Relaxed structures from a DFT study of these cases:
- an O vacancy with added N near the interface of amorphous SiO2 on amorphous InGaZnO4
- an O vacancy near the interface of amorphous SiO2 on amorphous InGaZnO4

They can include metastable forms and reference structures, such as a clean host or a free molecule. Learned potentials proposed many of the starting structures, and made any amorphous part.

A periodic cell (Ga20In20NO149Si35Zn20, charge +2, net moment 1 μB), relaxed in HSE06:
245
Lattice="11 0 0 0 11 0 0 0 26.3236" pbc="T T T"
O 4.767 10.299 0.05
Si 9.335 10.09 0.084
O 7.646 9.955 0.211
O 9.789 0.553 0.416
O 6.737 1.886 0.441
Zn 8.873 2.151 0.519
Zn 0.453 5.811 0.537
O 1.582 7.488 0.532
O 4.676 3.745 0.583
Ga 6.288 0.142 0.735
O 2.189 2.489 0.739
In 5.403 5.786 0.894
O 9.545 6.061 0.945
O 2.146 10.418 0.856
O 6.616 7.47 1.113
O 10.037 9.063 1.161
In 8.606 7.625 1.757
Ga 0.955 8.748 1.882
Zn 3.019 3.86 1.968
O 9.095 3.247 2.109
In 1.948 1.004 2.214
O 1.079 4.738 2.162
O 6.049 10.767 2.509
O 4.317 5.405 2.679
Zn 4.632 9.375 2.737
Ga 10.726 3.602 2.813
O 2.775 8.465 2.859
O 0.033 7.522 3.092
O 5.973 2.796 3.22
O 0.764 10.234 3.185
O 0.47 2.004 3.3
Zn 7.843 2.482 3.289
O 3.526 10.937 3.416
O 3.136 2.538 3.486
O 8.152 8.519 3.57
Ga 5.516 4.471 3.793
Zn 0.843 5.921 3.812
Zn 3.688 6.978 3.758
Zn 7.474 10.296 3.814
O 6.996 5.556 3.873
In 5.075 1.156 4.085
O 8.542 0.897 4.151
Ga 2.273 9.81 4.178
O 5.151 8.212 4.349
O 10.395 4.537 4.452
In 10.632 0.614 4.599
Zn 6.865 7.367 4.701
In 9.925 8.192 4.71
O 2.409 6.156 4.966
Ga 2.557 2.145 5.191
In 8.425 4.896 5.278
O 6.283 10.86 5.322
O 1.69 0.529 5.471
O 4.746 4.555 5.479
O 7.283 3.172 5.609
O 10.02 9.957 5.697
O 8.552 6.918 5.771
O 2.589 9.002 5.764
O 4.221 1.771 5.967
O 0.113 7.136 6.108
Zn 5.154 9.29 6.056
O 10.117 1.886 6.232
Zn 10.879 3.681 6.238
In 7.95 1.229 6.264
O 1.897 3.505 6.335
Ga 3.136 4.977 6.293
Ga 1.849 7.491 6.5
Ga 5.693 3.522 6.738
O 9.432 4.772 7.218
O 6.265 8.005 7.153
In 2.103 10.493 7.31
Ga 9.831 6.668 7.39
O 2.696 6.236 7.541
O 6.18 1.852 7.592
Zn 10.031 9.872 7.616
O 4.281 10.128 7.646
Ga 4.576 0.959 7.74
O 6.63 4.876 7.73
O 4.081 3.869 7.933
O 7.959 10.775 7.872
Ga 7.486 8.988 8.067
Zn 10.481 1.703 8.23
O 9.165 8.226 8.208
O 1.533 8.656 8.21
O 0.351 0.008 8.392
O 2.813 1.28 8.395
O 8.636 2.242 8.4
Ga 2.43 3.083 8.412
Zn 5.988 6.552 8.465
Ga 8.03 3.98 8.563
O 0.618 3.285 8.81
O 0.052 6.208 8.792
Ga 7.151 1.234 9.206
O 4.368 7.513 9.29
In 1.812 6.982 9.406
O 5.133 0.7 9.697
Ga 10.704 4.654 9.662
Zn 5.014 3.662 9.755
O 6.857 9.026 9.817
O 6.788 3.135 9.881
O 8.901 4.904 9.92
In 4.831 9.601 9.861
Zn 0.932 9.753 9.999
N 3.74 6.75 10.209
O 3.198 3.225 10.29
O 6.328 6.133 10.551
O 7.752 0.634 10.844
O 2.922 10.12 10.752
In 3.238 1.161 10.859
O 10.337 10.428 10.852
In 8.423 9.633 11.093
O 1.286 8.122 11.161
O 0.507 5.024 11.301
Ga 7.995 5.828 11.273
O 9.761 2.583 11.411
Zn 1.935 3.759 11.631
In 7.71 2.56 11.746
Ga 4.992 6.686 11.69
O 8.984 7.311 11.738
Ga 10.586 0.988 11.824
O 1.321 1.748 11.86
O 4.843 8.529 12.049
O 5.71 2.521 12.333
In 0.178 6.941 12.429
O 7.718 4.558 12.588
Zn 10.312 3.946 12.659
In 2.712 8.97 12.739
O 3.581 1.137 12.969
O 7.664 9.505 13.032
O 4.577 5.525 13.059
O 2.282 6.825 13.301
O 9.95 0.128 13.394
Si 5.08 1.525 13.484
O 2.396 4.107 13.467
O 5.917 0.139 13.585
Ga 5.792 9.225 13.575
O 10.257 5.572 13.701
Zn 8.574 7.888 13.654
O 10.477 8.462 13.717
O 1.394 10.286 13.716
Si 3.101 5.527 13.872
Zn 7.897 0.233 13.966
In 1.879 1.948 14.02
In 6.115 4.079 13.97
O 8.194 2.143 14.055
O 10.836 2.701 14.092
Si 10.864 9.975 14.134
O 6.549 7.63 14.3
O 4.075 9.225 14.489
O 5.084 2.474 14.759
Si 9.479 2.578 14.985
Si 9.758 5.504 15.243
O 3.417 5.599 15.447
O 8.618 6.684 15.387
O 9.11 4.064 15.534
O 6.388 5.244 15.546
Si 6.95 6.708 15.588
O 10.396 10.105 15.692
O 2.061 2.002 15.981
Si 4.05 9.691 16.07
O 9.745 1.597 16.228
O 0.011 5.768 16.184
O 5.411 10.55 16.235
O 7.905 10.832 16.382
O 2.75 10.536 16.464
Si 9.516 0.056 16.655
Si 3.579 5.098 16.993
O 6.598 7.432 16.971
Si 2.449 0.992 17.15
O 4.38 3.72 17.053
O 4.179 8.459 17.081
Si 6.511 0.182 17.22
O 6.281 1.77 17.381
O 2.081 4.951 17.6
Si 0.579 5.534 17.672
Si 5.231 7.505 17.85
Si 4.941 2.518 17.947
O 4.447 6.107 17.917
O 3.767 1.408 18.005
O 1.247 0.876 18.214
O 9.881 10.78 18.184
O 0.584 7.008 18.329
O 10.588 4.553 18.493
O 6.503 10.504 18.681
Si 10.902 0.7 19.064
O 10.084 2.074 19.28
O 5.74 8.074 19.281
O 5.345 3.085 19.411
O 2.622 8.114 19.622
Si 10.338 3.582 19.763
Si 1.187 7.38 19.765
Si 5.89 9.594 19.869
O 4.37 9.97 20.297
O 0.247 0.016 20.469
O 3.118 3.951 20.457
O 0.2 8.384 20.55
O 1.398 6.018 20.589
O 0.649 3.522 20.685
Si 4.703 3.838 20.674
O 9.107 4.114 20.69
O 5.223 5.365 20.851
Si 3.357 8.853 20.867
Si 1.786 4.552 21.11
O 6.747 9.761 21.217
Si 0.632 9.73 21.352
O 2.212 9.629 21.701
O 4.081 7.693 21.754
O 5 3.015 22.029
Si 5.011 6.409 22.065
Si 8.837 3.96 22.276
O 6.49 6.928 22.413
O 7.567 3.02 22.552
O 1.925 4.684 22.707
O 10.861 9.807 22.747
Si 6.779 10.355 22.743
O 6.098 0.818 22.84
O 8.912 8.026 22.836
Si 6.135 2.411 22.993
O 10.187 3.424 22.982
O 8.555 5.398 23.033
O 8.357 10.593 23.058
Si 7.864 6.872 23.21
O 4.363 5.576 23.326
Si 9.448 9.462 23.395
O 6.121 9.364 23.816
Si 2.927 5.052 23.899
O 5.799 2.837 24.529
Si 10.59 3.447 24.549
O 2.358 6.334 24.734
O 0.75 2.364 24.838
O 2.986 3.697 24.81
O 7.583 6.92 24.82
O 9.677 9.41 24.986
O 2.982 0.91 25.145
O 2.835 9.084 25.09
O 10.905 4.933 25.154
O 9.145 3.182 25.279
Si 2.259 2.367 25.437
In 8.71 5.26 25.594
In 6.18 8.445 25.596
Si 2.763 7.568 25.701
Si 3.165 10.468 25.906
Si 5.97 3.196 26.091
O 4.316 7.266 26.164
O 6.892 4.54 26.306

A periodic cell (Ga20In20NO149Si35Zn20, charge +1), relaxed in HSE06:
245
Lattice="11 0 0 0 11 0 0 0 26.3236" pbc="T T T"
O 6.866 4.553 0
Si 9.304 10.097 0.076
O 4.728 10.32 0.059
O 7.613 9.978 0.179
O 9.75 0.566 0.39
O 6.697 1.902 0.416
O 1.56 7.498 0.529
Zn 8.822 2.158 0.572
O 4.632 3.776 0.56
Zn 0.444 5.815 0.55
Ga 6.258 0.163 0.721
O 2.144 2.506 0.712
O 2.094 10.439 0.821
In 5.401 5.809 0.914
O 9.543 6.055 0.989
O 6.662 7.461 1.117
O 10.003 9.071 1.151
Zn 3.008 3.877 1.946
In 8.639 7.617 1.858
Ga 0.925 8.772 1.886
In 1.891 1.029 2.189
O 9.048 3.223 2.162
O 1.053 4.753 2.173
O 6.037 10.802 2.489
O 4.316 5.43 2.67
Zn 4.596 9.42 2.711
Ga 10.675 3.642 2.84
O 2.708 8.497 2.844
O 10.962 7.546 3.093
O 0.732 10.295 3.136
O 5.983 2.854 3.193
O 0.453 2.056 3.325
O 3.15 2.54 3.412
O 3.497 10.964 3.354
Zn 7.848 2.528 3.461
O 8.15 8.577 3.632
Zn 3.669 7.011 3.71
Ga 5.543 4.524 3.796
Zn 0.798 5.943 3.827
O 7.011 5.63 3.903
Zn 7.399 10.332 3.851
In 5.023 1.226 4.027
O 8.535 0.87 4.244
Ga 2.231 9.878 4.15
O 5.125 8.244 4.272
O 10.306 4.607 4.443
In 10.622 0.657 4.636
Zn 6.83 7.423 4.772
In 9.92 8.213 4.773
O 2.391 6.225 4.93
Ga 2.534 2.248 5.13
O 6.154 10.91 5.29
O 1.716 0.607 5.412
In 8.37 4.98 5.391
O 4.758 4.637 5.451
O 7.279 3.192 5.583
O 2.613 9.081 5.729
O 10.446 9.905 5.735
O 8.54 7.004 5.847
O 4.211 1.878 5.932
Zn 5.045 9.337 5.973
O 1.805 3.642 6.078
O 0.136 7.098 6.125
Zn 10.865 3.733 6.207
In 7.922 1.298 6.348
O 10.096 1.942 6.266
Ga 3.114 4.995 6.282
Ga 1.873 7.541 6.382
Ga 5.603 3.57 6.772
O 6.172 7.993 7.032
O 9.468 4.831 7.285
In 1.996 10.589 7.252
O 2.858 6.422 7.449
Ga 9.954 6.694 7.508
O 6.135 1.905 7.643
Zn 10.01 9.923 7.628
O 4.232 10.181 7.592
O 8.115 10.607 7.552
Ga 4.537 1.007 7.67
O 6.657 4.892 7.657
O 3.917 3.992 7.774
Ga 7.488 8.911 7.902
O 1.534 8.766 8.203
Zn 10.439 1.787 8.257
Zn 5.817 6.542 8.339
O 9.176 8.202 8.285
O 0.316 0.095 8.431
O 2.812 1.306 8.362
O 8.536 2.247 8.439
Ga 2.533 3.11 8.579
Ga 8.029 4.042 8.59
O 0.692 3.322 8.767
O 0.277 6.262 8.837
In 2.143 7.13 9.306
Ga 6.912 1.461 9.411
O 4.248 7.469 9.553
O 6.789 9.172 9.617
O 5.121 0.708 9.712
Ga 10.858 4.699 9.674
In 4.722 9.597 9.654
O 6.792 3.28 10.003
O 9.033 4.841 9.963
Zn 0.964 9.72 9.966
O 3.28 3.144 10.348
O 6.581 6.397 10.266
O 2.914 10.096 10.723
O 10.321 10.292 10.808
O 7.821 0.745 10.879
In 3.19 1.127 10.879
Zn 5.184 3.777 10.91
In 8.362 9.649 10.87
O 1.474 8.005 11.142
Ga 8.066 5.867 11.199
Ga 5.06 6.916 11.152
O 0.718 5.037 11.28
O 9.977 2.588 11.469
Zn 2.534 4.431 11.594
Ga 10.594 0.873 11.734
O 9.104 7.275 11.711
In 7.963 2.724 11.786
N 4.305 5.333 11.833
O 1.337 1.427 11.911
O 4.851 8.516 12.073
O 5.837 2.481 12.338
In 0.199 6.9 12.362
O 7.541 4.68 12.53
Zn 0.021 3.795 12.722
In 2.769 8.884 12.75
O 7.639 9.436 12.801
O 3.69 1.123 12.97
O 9.974 0.039 13.349
O 4.497 5.37 13.291
Si 5.176 1.5 13.5
O 2.194 4.163 13.524
O 2.237 6.848 13.462
O 5.997 0.105 13.62
Zn 7.965 0.218 13.606
O 10.338 5.452 13.635
Zn 8.599 7.9 13.567
Ga 5.827 9.196 13.556
O 10.514 8.396 13.714
O 1.421 10.223 13.805
In 1.847 1.53 13.978
O 8.257 2.123 13.956
Si 2.955 5.507 14.045
In 6.223 4.076 14.091
Si 10.861 9.903 14.147
O 10.932 2.536 14.186
O 6.715 7.784 14.459
O 4.11 9.218 14.5
O 5.232 2.441 14.78
Si 9.512 2.509 14.954
Si 9.837 5.422 15.169
O 8.729 6.622 15.372
O 9.124 4.005 15.463
O 6.406 5.334 15.59
O 3.369 5.596 15.584
Si 7.089 6.749 15.664
O 10.354 10.059 15.684
O 2.231 1.839 15.895
O 0.093 5.616 16.142
Si 4.094 9.621 16.095
O 9.652 1.536 16.224
O 5.383 10.571 16.278
O 7.885 10.721 16.514
O 2.766 10.38 16.584
Si 9.478 10.994 16.672
O 4.321 8.35 17.039
Si 2.504 0.899 17.148
O 4.379 3.678 17.088
Si 3.596 5.069 17.104
O 6.761 7.366 17.112
Si 6.5 0.154 17.271
O 6.305 1.752 17.427
O 2.104 4.932 17.732
Si 0.581 5.476 17.669
Si 5.337 7.436 17.898
O 3.793 1.345 18.033
Si 4.949 2.473 17.98
O 4.525 6.05 17.999
O 1.26 0.911 18.17
O 9.939 10.733 18.181
O 0.522 6.973 18.283
O 10.577 4.508 18.488
O 6.432 10.501 18.744
Si 10.938 0.683 19.04
O 10.093 2.037 19.279
O 5.75 8.045 19.343
O 5.317 3.049 19.448
O 2.559 8.076 19.593
Si 1.108 7.367 19.724
Si 10.335 3.545 19.765
Si 5.842 9.573 19.917
O 4.308 9.912 20.317
O 0.321 0.016 20.444
O 3.108 4.028 20.465
O 0.128 8.393 20.49
O 1.288 6.017 20.576
O 0.645 3.503 20.694
Si 4.683 3.825 20.697
O 9.09 4.067 20.675
O 5.285 5.319 20.888
Si 3.301 8.778 20.857
Si 1.749 4.576 21.11
Si 0.598 9.706 21.328
O 6.688 9.765 21.266
O 4.025 7.609 21.722
O 2.16 9.526 21.72
O 4.925 2.978 22.046
Si 5.005 6.377 22.076
Si 8.794 3.95 22.26
O 6.451 6.96 22.441
O 7.509 3.025 22.526
O 1.891 4.733 22.703
O 10.803 9.822 22.705
O 8.88 8.035 22.828
Si 6.732 10.358 22.787
O 6.055 0.82 22.891
Si 6.088 2.417 23.007
O 10.128 3.414 22.994
O 8.521 5.405 22.967
O 8.313 10.599 23.083
Si 7.845 6.868 23.204
O 4.353 5.547 23.332
Si 9.411 9.469 23.393
Si 2.905 5.053 23.901
O 6.078 9.364 23.854
O 5.767 2.883 24.527
Si 10.542 3.451 24.561
O 0.707 2.366 24.819
O 2.949 3.684 24.78
O 2.365 6.333 24.753
O 7.588 6.903 24.815
O 9.665 9.414 24.978
O 2.947 0.913 25.117
O 2.821 9.085 25.083
O 10.871 4.942 25.153
O 9.111 3.194 25.317
Si 2.216 2.364 25.417
In 8.691 5.272 25.648
In 6.2 8.442 25.627
Si 2.755 7.578 25.715
Si 3.134 10.477 25.895
Si 5.934 3.219 26.094
O 4.31 7.291 26.191

A periodic cell (Ga20In20NO149Si35Zn20, net moment 1 μB), relaxed in HSE06:
245
Lattice="11 0 0 0 11 0 0 0 26.3236" pbc="T T T"
Si 9.313 10.079 0.089
O 7.623 9.968 0.173
O 9.758 0.549 0.403
O 6.719 1.898 0.414
O 1.551 7.498 0.521
Zn 8.847 2.151 0.577
O 4.65 3.759 0.558
Zn 0.431 5.807 0.589
Ga 6.274 0.157 0.717
O 2.169 2.506 0.718
O 2.157 10.464 0.81
In 5.39 5.8 0.914
O 9.524 6.051 0.987
O 6.645 7.455 1.108
O 9.992 9.044 1.164
In 8.611 7.602 1.869
Ga 0.92 8.711 1.924
Zn 2.99 3.875 1.978
In 1.901 1.006 2.194
O 9.047 3.221 2.17
O 1.039 4.73 2.189
O 6.034 10.773 2.475
O 4.311 5.405 2.669
Zn 4.599 9.383 2.744
Ga 10.681 3.603 2.862
O 2.705 8.461 2.85
O 10.958 7.478 3.088
O 0.738 10.251 3.112
O 5.981 2.829 3.193
O 0.43 1.998 3.305
O 3.111 2.527 3.434
Zn 7.844 2.484 3.442
O 3.497 10.932 3.36
O 8.151 8.549 3.648
Ga 5.538 4.502 3.796
Zn 3.649 6.986 3.756
O 7.001 5.605 3.918
Zn 0.788 5.899 3.901
Zn 7.397 10.297 3.856
In 5.023 1.194 4.019
O 8.536 0.843 4.233
Ga 2.219 9.851 4.169
O 5.125 8.207 4.277
O 10.344 4.516 4.496
In 10.618 0.618 4.647
In 9.935 8.162 4.771
O 2.401 6.128 4.936
Zn 6.826 7.392 4.855
Ga 2.536 2.19 5.164
O 6.151 10.881 5.269
O 1.715 0.548 5.394
In 8.4 4.938 5.364
O 4.743 4.573 5.454
O 7.274 3.175 5.603
O 2.608 9.005 5.719
O 10.537 9.836 5.708
O 8.574 6.95 5.819
O 4.228 1.857 5.896
Zn 5.045 9.308 5.988
O 0.163 7.015 6.103
O 1.843 3.546 6.245
O 10.086 1.861 6.302
Zn 10.851 3.654 6.337
Ga 3.127 4.965 6.286
In 7.911 1.265 6.356
Ga 1.865 7.52 6.526
Ga 5.631 3.53 6.745
O 6.226 7.957 6.97
O 9.422 4.791 7.283
In 1.981 10.48 7.256
O 8.176 10.525 7.433
O 2.924 6.346 7.458
Ga 9.982 6.631 7.504
Ga 4.479 0.973 7.643
O 6.105 1.838 7.605
Zn 10.032 9.823 7.585
O 4.232 10.148 7.575
O 6.563 4.916 7.7
O 3.97 3.859 7.867
Ga 7.511 8.877 7.887
O 2.719 1.254 8.177
O 1.565 8.621 8.192
Zn 10.334 1.653 8.337
O 9.192 8.135 8.254
O 8.461 2.236 8.446
Ga 2.367 3.015 8.439
Zn 5.742 6.634 8.433
O 0.295 10.982 8.446
Ga 7.952 4.037 8.603
O 0.536 3.262 8.723
O 0.319 6.18 8.794
Ga 6.767 1.506 9.404
In 2.251 6.968 9.414
O 4.334 7.612 9.459
O 6.825 9.185 9.585
O 4.998 0.723 9.684
Ga 10.77 4.681 9.655
In 4.727 9.609 9.716
Zn 4.81 4.117 9.785
O 6.595 3.326 9.927
O 8.945 4.871 9.938
Zn 0.902 9.651 9.993
O 3.074 3.022 10.242
N 3.621 5.584 10.526
O 6.414 6.311 10.458
O 2.856 10.123 10.748
O 7.646 0.755 10.828
In 8.328 9.738 10.887
O 10.292 10.37 10.858
In 3.164 1.125 11.003
O 1.381 8.015 11.107
Ga 7.995 5.863 11.238
O 0.525 4.974 11.322
Ga 4.869 6.735 11.39
O 9.784 2.507 11.453
Zn 2.337 4.288 11.481
O 9.055 7.275 11.702
In 7.754 2.678 11.796
Ga 10.601 0.9 11.871
O 1.301 1.585 12.001
O 4.777 8.508 12.058
O 5.756 2.513 12.376
In 0.152 6.916 12.373
Zn 10.565 3.844 12.633
O 7.631 4.642 12.576
In 2.716 8.915 12.726
O 7.593 9.501 12.805
O 3.64 1.145 13.067
O 4.626 5.707 13.122
O 9.957 0.044 13.439
O 2.496 4.178 13.411
O 2.235 6.858 13.379
Zn 8.543 7.928 13.534
Ga 5.78 9.212 13.531
Si 5.147 1.548 13.553
O 5.958 0.141 13.679
O 10.277 5.498 13.673
O 10.435 8.386 13.739
Zn 7.937 0.215 13.762
O 1.399 10.13 13.764
In 6.016 4.216 13.92
Si 3.155 5.618 13.893
In 1.939 2.07 13.996
O 8.258 2.109 14.015
O 10.89 2.692 14.16
Si 10.87 9.879 14.172
O 6.703 7.787 14.409
O 4.112 9.223 14.516
O 5.144 2.544 14.796
Si 9.497 2.552 14.986
Si 9.787 5.457 15.211
O 8.689 6.648 15.433
O 9.118 4.028 15.548
O 6.387 5.328 15.533
O 3.417 5.616 15.487
Si 7.043 6.751 15.628
O 10.399 10.036 15.731
O 2.137 2.012 15.967
Si 4.083 9.697 16.08
O 9.746 1.552 16.226
O 0.064 5.687 16.153
O 5.406 10.598 16.29
O 2.772 10.52 16.504
O 7.919 10.781 16.483
Si 9.526 0.015 16.668
Si 3.608 5.118 17.019
O 6.679 7.422 17.047
Si 2.492 1.001 17.137
O 4.412 3.743 17.083
O 4.243 8.462 17.092
Si 6.532 0.192 17.257
O 6.327 1.787 17.417
O 2.116 4.965 17.65
Si 0.6 5.519 17.65
Si 5.285 7.507 17.868
O 3.801 1.418 18.012
Si 4.974 2.526 17.952
O 4.479 6.12 17.952
O 1.286 0.924 18.21
O 9.94 10.767 18.197
O 0.573 7.006 18.295
O 10.612 4.554 18.501
O 6.484 10.535 18.734
Si 10.947 0.711 19.051
O 10.109 2.073 19.287
O 5.749 8.082 19.318
O 5.356 3.085 19.43
O 2.606 8.122 19.607
Si 1.166 7.392 19.73
Si 10.354 3.582 19.763
Si 5.88 9.603 19.897
O 4.356 9.964 20.331
O 0.303 0.038 20.465
O 3.123 3.992 20.457
O 0.18 8.403 20.51
O 1.369 6.038 20.573
O 0.655 3.534 20.706
Si 4.704 3.84 20.679
O 9.112 4.103 20.684
O 5.256 5.353 20.872
Si 3.343 8.833 20.866
Si 1.783 4.584 21.104
O 6.738 9.77 21.245
Si 0.626 9.731 21.337
O 4.059 7.663 21.742
O 2.196 9.588 21.717
O 4.972 3.002 22.032
Si 5.016 6.405 22.071
Si 8.824 3.964 22.269
O 6.482 6.953 22.416
O 7.546 3.028 22.533
O 1.924 4.736 22.698
O 10.84 9.816 22.723
O 8.906 8.036 22.833
Si 6.769 10.359 22.768
O 6.089 0.823 22.866
Si 6.12 2.419 22.996
O 10.156 3.428 23.003
O 8.542 5.411 22.994
O 8.348 10.602 23.08
Si 7.86 6.879 23.207
O 4.372 5.576 23.334
Si 9.441 9.469 23.401
O 6.116 9.356 23.827
Si 2.924 5.074 23.901
O 5.789 2.87 24.52
Si 10.565 3.46 24.572
O 2.366 6.356 24.733
O 0.735 2.379 24.825
O 2.969 3.71 24.788
O 7.586 6.916 24.814
O 9.687 9.411 24.986
O 2.981 0.936 25.098
O 2.828 9.096 25.074
O 10.885 4.95 25.167
O 9.135 3.19 25.323
Si 2.246 2.38 25.424
In 8.695 5.274 25.636
In 6.188 8.452 25.621
Si 2.75 7.591 25.712
Si 3.166 10.495 25.873
Si 5.952 3.213 26.089
O 4.302 7.292 26.19
O 6.872 4.555 26.308
O 4.772 10.322 26.314

A periodic cell (Ga20In20NO149Si35Zn20, net moment 1 μB), relaxed in HSE06:
245
Lattice="11 0 0 0 11 0 0 0 26.3236" pbc="T T T"
O 4.748 10.352 0.022
Si 9.302 10.107 0.071
O 7.612 10.001 0.165
O 9.748 0.583 0.352
O 6.705 1.929 0.41
O 1.557 7.532 0.524
Zn 8.835 2.177 0.574
O 4.637 3.804 0.56
Zn 0.449 5.841 0.558
Ga 6.264 0.191 0.717
O 2.167 2.541 0.715
O 2.126 10.486 0.826
In 5.395 5.835 0.924
O 9.548 6.09 0.982
O 6.67 7.476 1.101
O 9.993 9.095 1.161
In 8.637 7.63 1.881
Ga 0.924 8.774 1.913
Zn 3.001 3.912 1.979
O 9.044 3.279 2.135
In 1.921 1.059 2.196
O 1.06 4.783 2.167
O 6.044 10.821 2.479
O 4.312 5.457 2.678
Zn 4.612 9.438 2.729
Ga 10.681 3.665 2.821
O 2.707 8.518 2.842
O 10.951 7.556 3.094
O 5.967 2.886 3.172
O 0.731 10.296 3.15
O 0.429 2.056 3.262
O 3.127 2.55 3.426
Zn 7.842 2.59 3.444
O 3.518 10.983 3.369
O 8.142 8.585 3.639
Zn 3.659 7.041 3.748
Ga 5.55 4.555 3.802
Zn 7.448 10.364 3.813
O 7.002 5.676 3.914
Zn 0.797 5.964 3.862
In 5.043 1.255 4.048
O 8.543 0.931 4.184
Ga 2.243 9.903 4.159
O 5.12 8.277 4.272
O 10.318 4.622 4.421
In 10.625 0.676 4.608
Zn 6.839 7.461 4.838
In 9.933 8.243 4.784
O 2.391 6.216 4.938
Ga 2.534 2.228 5.161
O 6.232 10.95 5.27
O 1.694 0.589 5.421
In 8.386 4.991 5.378
O 7.299 3.218 5.542
O 4.757 4.618 5.452
O 2.571 9.091 5.725
O 10.129 10.004 5.733
O 8.601 6.992 5.837
O 4.201 1.855 5.937
Zn 5.098 9.403 5.96
O 1.796 3.645 6.067
O 0.188 7.16 6.12
O 10.131 1.946 6.229
Zn 10.86 3.749 6.2
In 7.949 1.3 6.305
Ga 3.108 4.984 6.266
Ga 1.921 7.566 6.489
Ga 5.601 3.559 6.773
O 6.241 8.02 6.921
O 9.485 4.83 7.257
In 2.066 10.562 7.295
O 3.09 6.464 7.402
Ga 9.978 6.702 7.475
O 4.245 10.177 7.546
O 6.162 1.914 7.566
Ga 4.582 0.984 7.737
O 6.584 4.919 7.691
Zn 9.934 9.998 7.664
O 3.907 3.977 7.784
O 7.93 10.713 7.798
Ga 7.476 8.872 7.981
Zn 5.442 6.546 8.085
Zn 10.521 1.804 8.236
O 9.21 8.242 8.219
O 1.64 8.683 8.225
O 8.613 2.24 8.336
O 0.338 0.062 8.394
O 2.836 1.306 8.396
Ga 2.556 3.108 8.647
Ga 7.966 3.992 8.598
O 0.715 3.335 8.832
O 0.32 6.252 8.765
Ga 7.111 1.209 9.235
In 2.267 7.028 9.376
O 4.485 7.533 9.467
O 5.222 0.604 9.618
Ga 10.781 4.754 9.635
O 6.88 8.919 9.723
In 4.825 9.537 9.739
O 6.869 3.058 9.917
O 8.93 4.933 9.884
Zn 0.952 9.622 9.968
O 3.38 3.083 10.397
Zn 5.238 3.768 10.614
O 6.119 5.641 10.746
O 2.945 10.075 10.723
O 7.792 0.541 10.832
N 3.116 5.79 10.83
O 10.34 10.265 10.808
In 3.18 1.079 10.931
In 8.419 9.486 10.989
O 1.364 8.051 11.173
Ga 7.907 5.705 11.278
Ga 4.725 6.677 11.349
O 9.809 2.439 11.396
O 0.418 4.947 11.357
Zn 2.265 4.234 11.584
O 8.863 7.217 11.703
Ga 10.615 0.828 11.775
In 7.798 2.447 11.792
O 1.32 1.536 11.902
O 4.784 8.423 12.074
O 5.714 2.511 12.255
In 0.209 6.856 12.406
Zn 10.403 3.834 12.617
O 7.775 4.442 12.633
In 2.719 8.872 12.737
O 7.612 9.412 12.919
O 3.62 1.151 13.023
O 4.611 5.581 13.181
O 9.971 0.005 13.367
O 2.243 6.799 13.419
O 5.941 0.122 13.549
Si 5.133 1.529 13.474
O 2.426 4.112 13.516
Ga 5.784 9.144 13.537
Zn 8.53 7.802 13.609
O 10.242 5.5 13.693
O 10.418 8.35 13.682
Zn 7.935 0.126 13.794
O 1.4 10.099 13.772
Si 3.146 5.538 13.945
In 1.889 2.012 13.951
O 8.239 2.014 14.032
In 6.101 4.207 13.956
O 10.853 2.655 14.109
Si 10.857 9.843 14.125
O 6.655 7.703 14.473
O 4.118 9.2 14.51
O 5.229 2.509 14.721
Si 9.489 2.497 14.972
Si 9.78 5.409 15.233
O 9.105 3.975 15.534
O 3.396 5.614 15.54
O 8.687 6.61 15.475
O 6.415 5.258 15.617
Si 7.037 6.698 15.697
O 10.35 9.988 15.679
O 2.143 1.935 15.921
Si 4.095 9.664 16.077
O 9.77 1.509 16.213
O 0.066 5.622 16.162
O 5.407 10.593 16.252
O 2.775 10.459 16.524
O 7.91 10.767 16.477
Si 9.523 10.975 16.648
Si 2.488 0.956 17.116
O 4.399 3.714 17.077
Si 3.596 5.094 17.055
O 6.702 7.361 17.124
O 4.289 8.433 17.088
Si 6.519 0.176 17.246
O 6.316 1.77 17.421
O 2.108 4.929 17.695
Si 0.592 5.482 17.667
Si 5.288 7.472 17.907
O 3.792 1.386 17.996
Si 4.958 2.501 17.955
O 4.468 6.092 17.994
O 1.28 0.902 18.188
O 9.949 10.724 18.174
O 0.55 6.981 18.287
O 10.595 4.524 18.509
O 6.454 10.506 18.716
Si 10.944 0.681 19.03
O 10.105 2.041 19.275
O 5.325 3.063 19.435
O 5.729 8.066 19.356
O 2.577 8.107 19.596
Si 1.138 7.375 19.723
Si 10.343 3.547 19.767
Si 5.851 9.601 19.902
O 4.323 9.957 20.32
O 0.302 0.015 20.446
O 3.107 3.997 20.473
O 0.152 8.387 20.505
O 1.335 6.023 20.567
O 0.643 3.512 20.713
Si 4.688 3.832 20.684
O 9.092 4.061 20.676
O 5.257 5.34 20.871
Si 3.317 8.817 20.855
Si 1.76 4.577 21.112
O 6.704 9.801 21.248
Si 0.606 9.713 21.33
O 4.037 7.649 21.727
O 2.173 9.562 21.716
O 4.955 2.996 22.037
Si 5.005 6.401 22.062
Si 8.807 3.96 22.263
O 6.463 6.966 22.412
O 7.53 3.028 22.542
O 1.9 4.754 22.704
O 10.817 9.821 22.712
O 8.885 8.045 22.815
Si 6.746 10.373 22.777
O 6.068 0.834 22.903
Si 6.102 2.432 23.012
O 10.143 3.437 22.999
O 8.528 5.419 22.953
O 8.328 10.61 23.077
Si 7.848 6.879 23.191
O 4.359 5.578 23.326
Si 9.42 9.473 23.392
O 6.096 9.363 23.831
Si 2.911 5.088 23.9
O 5.771 2.907 24.526
Si 10.553 3.483 24.567
O 2.369 6.374 24.742
O 0.721 2.402 24.828
O 2.96 3.723 24.782
O 7.585 6.916 24.799
O 9.662 9.407 24.978
O 2.959 0.952 25.108
O 2.821 9.122 25.083
O 10.878 4.976 25.152
O 9.121 3.224 25.319
Si 2.232 2.401 25.424
In 6.204 8.465 25.622
In 8.693 5.299 25.655
Si 2.755 7.614 25.715
Si 3.148 10.516 25.89
Si 5.939 3.248 26.096
O 4.309 7.322 26.191
O 6.867 4.583 26.32
